Relaxed crystal structures

RbLiSe (P4/nmm), relaxed in r2SCAN:
{"group": "P4/nmm", "origin": 2, "cell": {"a": 4.61, "c": 7.515}, "sites": [["Rb", "2c", 0.25, 0.25, 0.3394], ["Li", "2a", 0.75, 0.25, 0], ["Se", "2c", 0.25, 0.25, 0.82]]}

Li4SrP2 (R-3m), relaxed in r2SCAN:
{"group": "R-3m", "cell": {"a": 4.285, "c": 23.531}, "sites": [["Li", "6c", 0, 0, 0.1376], ["Li", "6c", 0, 0, 0.4299], ["Sr", "3a", 0, 0, 0], ["P", "6c", 0, 0, 0.2457]]}

Li2SnSe3 (C2/m), relaxed in r2SCAN:
{"group": "C2/m", "cell": {"a": 6.766, "b": 11.71, "c": 6.84, "beta": 109.08}, "sites": [["Sn", "4g", 0, 0.1661, 0], ["Li", "2b", 0, 0.5, 0], ["Li", "2c", 0, 0, 0.5], ["Li", "4h", 0, 0.675, 0.5], ["Se", "4i", 0.2296, 0, 0.2446], ["Se", "8j", 0.2525, 0.326, 0.2399]]}
